Relaxed structures from a DFT study of an O vacancy holding one H in amorphous In-Ga-Zn oxide (In:Ga:Zn = 1:4:1)

They can include metastable forms and reference structures, such as a clean host or a free molecule. Learned potentials proposed many of the starting structures, and made any amorphous part.

A periodic cell (Ga48HIn12O101Zn12, charge +1), relaxed in r2SCAN:
174
Lattice="12.9534 0 0 0 12.9534 0 0 0 12.9534" pbc="T T T"
O 11.663 9.175 0.024
O 3.66 12.045 0.043
O 12.153 5.423 0.148
O 1.82 9.024 0.363
Ga 0.295 10.047 0.384
O 8.835 9.131 0.474
O 9.615 6.449 0.827
O 2.689 3.443 0.937
Ga 2.898 5.368 1.106
Zn 5.559 6.724 1.259
Zn 10.496 8.234 1.33
Zn 7.464 10.193 1.307
O 1.289 0.206 1.57
In 7.215 1.822 1.619
Ga 9.709 12.492 1.621
O 5.955 3.479 1.681
O 10.325 3.679 1.716
O 9.221 1.324 1.808
In 2.886 11.856 1.931
In 12.465 4.619 1.991
O 3.746 6.792 2.008
Zn 2.894 8.564 2.014
O 0.638 10.733 2.125
O 11.398 0.083 2.164
O 12.769 2.599 2.159
H 5.843 8.691 2.279
In 1.885 2.076 2.448
O 1.438 5.334 2.396
O 8.294 11.585 2.351
Ga 10.98 1.99 2.459
O 3.864 10.174 2.455
In 9.384 5.317 2.736
O 3.602 0.725 2.842
O 6.466 9.098 2.91
O 11.199 8.795 3.002
Ga 12.933 12.383 2.955
O 1.554 8.081 3.328
O 6.593 0.831 3.383
Zn 6.061 4.451 3.368
O 11.354 5.612 3.467
O 8.875 7.272 3.504
In 0.076 9.402 3.753
Ga 4.917 1.426 3.884
O 7.992 4.139 3.874
Ga 1.81 6.374 3.854
Ga 7.138 7.583 3.927
Ga 7.67 12.331 3.92
O 5.86 6.298 4.023
O 1.023 0.517 4.075
Zn 4.87 10.008 4.077
O 4.737 3.229 4.156
O 11.167 2.051 4.312
O 1.719 3.103 4.297
Ga 10.009 8.504 4.363
O 12.254 11.333 4.398
O 3.224 5.627 4.798
O 6.539 11.185 4.828
Zn 0.117 2.108 4.859
O 9.13 12.775 4.933
Ga 3.208 3.798 5.032
O 9.191 10.015 4.978
Zn 2.555 12.864 5.106
Ga 11.819 6.083 5.158
O 4.041 8.465 5.166
O 3.562 11.128 5.268
O 0.692 6.263 5.384
Ga 4.583 6.726 5.383
O 4.356 0.842 5.592
Ga 10.154 1.272 5.596
O 11.12 7.737 5.639
Ga 8.019 3.822 5.721
O 7.262 8.169 5.664
O 1.017 9.665 5.707
Ga 2.832 9.565 6.063
Ga 7.518 9.961 6.059
Ga 0.084 11.264 6.085
Ga 9.992 11.407 6.071
O 11.348 4.869 6.417
In 5.196 11.947 6.41
O 9.189 2.531 6.484
O 8.478 5.442 6.473
O 6.617 2.935 6.558
O 1.347 12.478 6.628
O 10.846 0.051 6.819
O 12.704 2.076 6.785
O 3.53 3.304 6.775
Ga 5.033 2.078 6.938
O 5.399 6.021 6.878
O 11.511 10.563 6.861
O 5.881 10.071 7.045
Ga 1.273 6.182 7.171
In 7.2 6.868 7.342
O 8.647 10.855 7.293
O 6.353 0.449 7.46
Ga 12.268 3.695 7.539
O 2.986 6.479 7.637
In 11.615 8.689 7.56
O 1.008 4.429 7.703
Ga 0.672 0.766 7.785
In 9.993 5.597 7.927
O 2.854 9.426 7.901
In 7.9 1.762 8.049
O 0.147 7.319 8.097
Ga 2.372 3.292 8.276
O 4.213 11.998 8.26
Ga 4.46 5.415 8.423
O 10.106 7.642 8.431
O 4.405 1.693 8.673
O 7.29 8.48 8.688
Ga 10.958 0.125 8.762
Ga 6.109 9.87 8.829
O 12.754 12.463 8.809
O 9.09 0.153 8.968
O 1.474 1.871 8.978
O 5.941 4.214 8.987
O 11.262 4.314 8.955
Zn 3.299 7.86 9.017
O 8.234 6.121 9.145
Ga 3.265 10.731 9.095
Ga 8.534 11.343 9.084
Ga 5.51 0.088 9.201
O 8.63 3.325 9.293
O 3.435 4.173 9.447
O 11.429 1.784 9.514
O 6.759 11.462 9.558
O 4.752 6.729 9.719
O 12.407 9.518 9.661
Ga 8.778 7.987 9.757
Ga 4.92 2.955 9.895
Ga 7.484 4.644 9.898
Ga 0.187 7.846 9.904
O 6.631 1.55 10.008
O 4.671 9.678 10.02
Ga 10.298 3.142 10.09
O 9.075 9.882 10.141
Ga 12.937 11.227 10.236
O 2.031 11.436 10.231
O 1.935 8.054 10.404
O 10.999 11.875 10.456
Zn 0.235 2.077 10.588
O 12.353 6.498 10.868
O 4.681 12.714 10.854
O 1.16 3.695 11.326
Ga 5.399 6.485 11.415
O 9.481 7.385 11.417
Ga 2.902 12.617 11.373
O 9.427 1.635 11.51
O 10.08 4.369 11.488
O 6.719 5.103 11.502
O 6.795 7.903 11.491
Ga 7.581 1.448 11.551
Ga 10.682 0.283 11.688
O 4.556 2.891 11.722
Ga 5.501 9.246 11.677
O 1.997 1.2 11.751
Ga 0.522 5.338 11.818
In 10.162 10.098 11.861
Ga 10.7 6.053 12.026
O 12.075 1.37 12.114
Ga 2.69 2.913 12.116
Ga 2.497 7.849 12.117
O 0.237 11.441 12.121
O 4.327 7.966 12.29
Ga 5.447 12.207 12.469
O 2.022 6.116 12.558
O 7.533 2.931 12.694
Ga 5.846 3.925 12.8
O 6.139 10.529 12.804
O 9.903 11.975 12.845
Zn 0.439 0.321 12.883
O 6.784 0.412 12.926
Zn 9.542 3.235 12.949
O 4.68 5.401 12.937
Ga 8.096 7.438 12.885

A periodic cell (Ga48HIn12O101Zn12, charge +1), relaxed in HSE06:
174
Lattice="12.9534 0 0 0 12.9534 0 0 0 12.9534" pbc="T T T"
Zn 9.539 3.227 -0.001
O 11.647 9.196 0.017
O 3.67 12.059 0.033
O 12.154 5.425 0.158
O 1.799 9.011 0.355
Ga 0.288 10.049 0.371
O 8.832 9.134 0.471
O 9.62 6.453 0.839
O 2.683 3.446 0.939
Ga 2.889 5.374 1.109
Zn 5.555 6.723 1.256
Zn 10.499 8.247 1.334
Zn 7.463 10.196 1.311
O 1.296 0.21 1.567
In 7.208 1.806 1.6
Ga 9.713 12.508 1.623
O 5.978 3.475 1.675
O 10.32 3.681 1.728
O 9.213 1.333 1.808
In 2.911 11.894 1.918
In 12.464 4.622 1.994
O 3.736 6.799 1.996
Zn 2.875 8.576 2.01
O 0.614 10.739 2.104
O 11.393 0.099 2.181
O 12.766 2.613 2.184
H 5.842 8.694 2.297
In 1.88 2.079 2.445
O 1.432 5.337 2.4
O 8.302 11.593 2.351
Ga 10.976 2.001 2.475
O 3.829 10.2 2.47
In 9.395 5.324 2.743
O 3.611 0.748 2.82
O 6.462 9.096 2.922
Ga 12.936 12.387 2.945
O 11.213 8.775 3.019
O 1.543 8.078 3.329
O 6.592 0.824 3.365
Zn 6.086 4.437 3.376
O 11.357 5.604 3.471
O 8.878 7.271 3.516
In 0.087 9.417 3.73
Ga 4.922 1.426 3.878
O 8.009 4.164 3.896
Ga 1.806 6.377 3.854
Ga 7.144 7.583 3.937
Ga 7.674 12.333 3.919
O 5.863 6.302 4.02
O 1.04 0.505 4.067
Zn 4.857 10.014 4.079
O 4.749 3.225 4.159
O 11.159 2.041 4.323
O 1.735 3.089 4.288
Ga 10.015 8.5 4.372
O 12.272 11.329 4.384
Zn 0.122 2.094 4.85
O 3.222 5.628 4.796
O 6.549 11.19 4.835
O 9.126 12.767 4.943
Ga 3.215 3.796 5.019
O 9.199 10.011 4.984
Zn 2.56 12.861 5.132
Ga 11.818 6.087 5.156
O 4.042 8.465 5.17
O 3.579 11.132 5.291
O 0.69 6.262 5.383
Ga 4.585 6.726 5.373
O 4.375 0.834 5.583
Ga 10.149 1.26 5.603
Ga 8.023 3.82 5.736
O 11.104 7.723 5.656
O 7.275 8.167 5.672
O 1.038 9.677 5.683
Ga 2.841 9.569 6.069
Ga 7.529 9.96 6.058
Ga 0.09 11.255 6.068
Ga 9.993 11.401 6.08
O 11.341 4.88 6.414
In 5.215 11.946 6.417
O 9.174 2.511 6.487
O 8.467 5.436 6.496
O 6.616 2.936 6.568
O 1.325 12.484 6.628
O 10.843 0.042 6.825
O 12.696 2.081 6.781
O 3.514 3.279 6.756
O 11.522 10.547 6.839
Ga 5.033 2.075 6.932
O 5.388 6.055 6.889
O 5.905 10.078 7.05
Ga 1.26 6.181 7.171
In 7.197 6.871 7.346
O 8.664 10.834 7.302
O 6.362 0.449 7.458
Ga 12.253 3.698 7.526
O 2.968 6.469 7.646
In 11.61 8.688 7.564
O 0.99 4.431 7.697
Ga 0.654 0.769 7.784
In 9.994 5.615 7.917
O 2.871 9.431 7.903
In 7.895 1.759 8.056
O 0.14 7.323 8.095
Ga 2.36 3.296 8.254
O 4.234 11.992 8.258
Ga 4.453 5.427 8.429
O 10.12 7.64 8.447
O 4.418 1.691 8.666
O 7.295 8.469 8.701
Ga 10.952 0.134 8.769
Ga 6.124 9.868 8.831
O 12.745 12.475 8.82
O 11.23 4.308 8.93
O 9.088 0.147 8.959
O 1.466 1.879 8.961
O 5.927 4.223 8.987
Zn 3.276 7.853 9.018
O 8.237 6.116 9.136
Ga 3.286 10.731 9.097
Ga 8.545 11.336 9.087
Ga 5.522 0.089 9.196
O 8.609 3.31 9.316
O 3.428 4.166 9.42
O 11.419 1.791 9.522
O 12.42 9.518 9.644
O 6.774 11.457 9.553
O 4.731 6.726 9.733
Ga 8.787 7.98 9.763
Ga 4.906 2.962 9.883
Ga 7.472 4.649 9.887
Ga 0.176 7.84 9.903
O 6.632 1.542 10.005
O 4.69 9.686 10.021
Ga 10.287 3.148 10.086
O 9.085 9.877 10.153
Ga 12.935 11.223 10.225
O 2.047 11.443 10.22
O 1.919 8.041 10.409
O 10.992 11.877 10.456
Zn 0.238 2.083 10.587
O 4.691 12.707 10.846
O 12.352 6.497 10.879
O 1.163 3.7 11.335
Ga 5.394 6.482 11.419
O 9.461 7.355 11.423
Ga 2.915 12.621 11.357
Ga 7.583 1.452 11.542
O 9.425 1.624 11.517
O 10.107 4.353 11.499
O 6.706 5.094 11.491
O 6.78 7.895 11.511
Ga 10.689 0.287 11.684
O 2.014 1.2 11.747
O 4.548 2.906 11.71
Ga 5.497 9.238 11.682
Ga 0.517 5.337 11.826
In 10.143 10.118 11.878
Ga 10.695 6.044 12.038
O 12.089 1.354 12.107
Ga 2.689 2.916 12.121
Ga 2.489 7.843 12.116
O 0.249 11.431 12.1
O 4.313 7.969 12.282
Ga 5.454 12.203 12.456
O 2.015 6.114 12.562
O 7.529 2.925 12.688
Ga 5.846 3.925 12.796
O 6.131 10.527 12.803
Zn 0.462 0.305 12.864
O 6.782 0.413 12.912
O 4.681 5.399 12.938
Ga 8.095 7.434 12.895
O 9.921 11.985 12.854
